Relaxed structures from a DFT study of these cases:
- solid Al2(C5H12N2)(Me)4; molecular crystal, 2 formula units per primitive cell
- gaseous Al2(C5H12N2)(Me)4; 2 formula units per primitive cell

They can include metastable forms, forms that only their symmetry keeps from distorting, and reference structures, such as a clean host or a free molecule. Many lattices were held, and may come from another functional.

The crystal (Al2C9H24N2), relaxed in rev-vdW-DF2 with the lattice free:
{"group": "P2/c", "cell": {"a": 7.692, "b": 7.299, "c": 12.729, "beta": 114.52}, "sites": [["Al", "4g", 0.1188, 0.1416, 0.906], ["C", "2e", 0, 0.4287, 0.75], ["C", "4g", 0.1629, 0.1951, 0.6904], ["C", "4g", 0.2188, 0.275, 0.056], ["C", "4g", 0.2286, 0.1037, 0.4044], ["C", "4g", 0.3471, 0.4173, 0.8443], ["H", "4g", 0.0027, 0.4835, 0.3215], ["H", "4g", 0.159, 0.2171, 0.1142], ["H", "4g", 0.1617, 0.1724, 0.3198], ["H", "4g", 0.1795, 0.4219, 0.0452], ["H", "4g", 0.2118, 0.1954, 0.4687], ["H", "4g", 0.2189, 0.2832, 0.6405], ["H", "4g", 0.263, 0.0796, 0.724], ["H", "4g", 0.345, 0.4996, 0.4158], ["H", "4g", 0.3607, 0.4912, 0.279], ["H", "4g", 0.3759, 0.267, 0.1028], ["H", "4g", 0.3834, 0.0952, 0.4267], ["H", "4g", 0.4699, 0.3233, 0.8771], ["N", "4g", 0.1699, 0.3073, 0.7918]]}

A free molecule (2 Al, 9 C, 24 H and 2 N atoms), relaxed in rev-vdW-DF2:
37
pbc="F F F"
H -1.725 2.032 -1.966
H -1.772 0.465 -2.827
H -2.927 0.773 -1.496
H 0.768 0.547 3.234
H 0.083 2.093 2.649
H -1.005 0.718 3.073
H -0.912 2.123 0.292
H -1.997 0.807 0.887
H 2.076 2.93 -2.342
H 0.491 3.316 -1.671
H 0.624 2.552 -3.27
H 1.766 -1.711 -1.981
H 2.801 -0.529 -2.801
H 1.191 -0.868 -3.436
H -2.009 -2.999 2.314
H -2.485 -1.308 2.479
H -1.194 -1.978 3.501
H 2.174 -2.258 0.384
H 1.301 -3.603 1.138
H 1.983 -2.33 2.149
H 1.625 1.883 0.893
H 2.159 0.191 1.021
H -2.207 -1.297 -0.657
H -0.734 -1.626 -1.599
C -1.897 0.952 -1.851
C -0.036 0.994 2.635
C -1.021 1.029 0.414
C 1.042 2.552 -2.248
C 1.76 -0.738 -2.498
C -1.609 -1.982 2.478
C 1.467 -2.513 1.19
C 1.381 0.842 0.596
C -1.114 -1.111 -0.704
N -0.918 0.372 -0.907
N 0.069 0.484 1.251
Al 1.055 0.752 -1.412
Al -0.257 -1.556 1.088
